Relaxed surfaces of Zn6LiS12Cd4In (P2/m)

Miller indices refer to the conventional cell with roughly a = 6.9 Å, b = 3.9 Å, c = 38.8 Å, beta = 93.4°. A slab's termination, or an adsorbate's site, needn't be the most stable one. Unless it was free, the lattice is the bulk crystal's, which may come from another functional.

A (001) slab (8 Cd, 2 In, 2 Li, 24 S and 12 Zn atoms), relaxed in r2SCAN+rVV10:
48
Lattice="3.9231 0 0 0 6.8834 0 0 0 50.2067" pbc="T T F"
S 0 5.751 7.185
S 1.962 2.232 7.437
Cd 1.962 4.626 8.206
In 0 1.019 8.271
S 0 0.99 10.836
S 1.962 4.643 10.759
Zn 1.962 6.778 11.588
Cd 0 3.404 11.679
S 1.962 6.742 13.917
S 0 3.507 14.208
Cd 0 1.077 14.911
Zn 1.962 4.618 14.865
S 1.962 4.742 17.2
S 0 1.026 17.43
Cd 0 3.457 18.104
Zn 1.962 6.857 18.17
S 1.962 6.846 20.509
S 0 3.413 20.634
Zn 0 1.105 21.258
Zn 1.962 4.587 21.271
S 0 1.069 23.598
S 1.962 4.596 23.598
Li 1.962 2.263 24.066
Zn 0 5.727 24.098
Zn 0 1.156 26.109
Li 1.962 4.62 26.141
S 1.962 2.287 26.609
S 0 5.815 26.609
Zn 1.962 2.296 28.935
Zn 0 5.778 28.949
S 0 3.471 29.572
S 1.962 0.038 29.698
Zn 1.962 0.026 32.037
Cd 0 3.426 32.102
S 0 5.857 32.777
S 1.962 2.141 33.006
Zn 1.962 2.266 35.342
Cd 0 5.806 35.296
S 0 3.376 35.999
S 1.962 0.142 36.289
Cd 0 3.48 38.528
Zn 1.962 0.105 38.619
S 1.962 2.24 39.448
S 0 5.893 39.371
In 0 5.864 41.936
Cd 1.962 2.258 42.001
S 1.962 4.651 42.77
S 0 1.133 43.022

A (001) slab (16 Cd, 4 In, 4 Li, 48 S and 24 Zn atoms), relaxed in r2SCAN+rVV10 with the first 48 atoms held:
96
Lattice="3.9231 0 0 0 6.8834 0 0 0 88.6899" pbc="T T F"
Zn 0 1.155 26.109
Li 1.962 4.619 26.141
S 1.962 2.286 26.608
S 0 5.814 26.609
Zn 1.962 2.292 28.935
Zn 0 5.775 28.949
S 0 3.467 29.57
S 1.962 0.034 29.698
Zn 1.962 0.019 32.038
Cd 0 3.42 32.1
S 0 5.85 32.778
S 1.962 2.136 33.004
Zn 1.962 2.26 35.338
Cd 0 5.795 35.298
S 0 3.366 36.002
S 1.962 0.136 36.283
Cd 0 3.454 38.533
Zn 1.962 0.093 38.611
S 0 5.876 39.35
S 1.962 2.22 39.462
In 0 5.839 41.908
Cd 1.962 2.246 42.023
S 1.962 4.642 42.75
S 0 1.1 43.017
S 0 3.441 45.673
S 1.962 6.783 45.94
Cd 1.962 2.295 46.667
In 0 5.585 46.782
S 1.962 2.321 49.228
S 0 5.548 49.34
Zn 1.962 4.448 50.079
Cd 0 1.088 50.157
S 1.962 4.405 52.407
S 0 1.175 52.688
Zn 1.962 2.281 53.352
Cd 0 5.629 53.392
S 1.962 2.405 55.686
S 0 5.574 55.912
Cd 0 1.121 56.59
Zn 1.962 4.522 56.652
S 1.962 4.507 58.992
S 0 1.074 59.119
Zn 0 5.65 59.741
Zn 1.962 2.249 59.755
S 1.962 2.255 62.082
S 0 5.611 62.081
Li 1.962 6.805 62.549
Zn 0 3.386 62.581
S 0 5.751 7.185
S 1.962 2.232 7.437
Cd 1.962 4.626 8.206
In 0 1.019 8.271
S 0 0.99 10.836
S 1.962 4.643 10.759
Zn 1.962 6.778 11.588
Cd 0 3.404 11.679
S 1.962 6.742 13.917
S 0 3.507 14.208
Cd 0 1.077 14.911
Zn 1.962 4.618 14.865
S 1.962 4.742 17.2
S 0 1.026 17.43
Cd 0 3.457 18.104
Zn 1.962 6.857 18.17
S 1.962 6.846 20.509
S 0 3.413 20.634
Zn 0 1.105 21.258
Zn 1.962 4.587 21.271
S 0 1.069 23.598
S 1.962 4.596 23.598
Li 1.962 2.263 24.066
Zn 0 5.727 24.098
Li 1.962 2.278 64.624
Zn 0 5.697 64.592
S 0 3.472 65.092
S 1.962 6.828 65.092
Zn 0 3.436 67.432
Zn 1.962 6.837 67.419
S 0 1.129 68.055
S 1.962 4.579 68.181
Zn 1.962 4.567 70.52
Cd 0 1.084 70.585
S 0 3.515 71.26
S 1.962 6.682 71.49
Cd 0 3.464 73.779
Zn 1.962 6.807 73.825
S 0 1.034 74.482
S 1.962 4.683 74.772
Cd 0 1.137 77.011
Zn 1.962 4.646 77.102
S 0 3.551 77.854
S 1.962 6.781 77.931
In 0 3.522 80.419
Cd 1.962 6.799 80.484
S 1.962 2.309 81.253
S 0 5.674 81.505
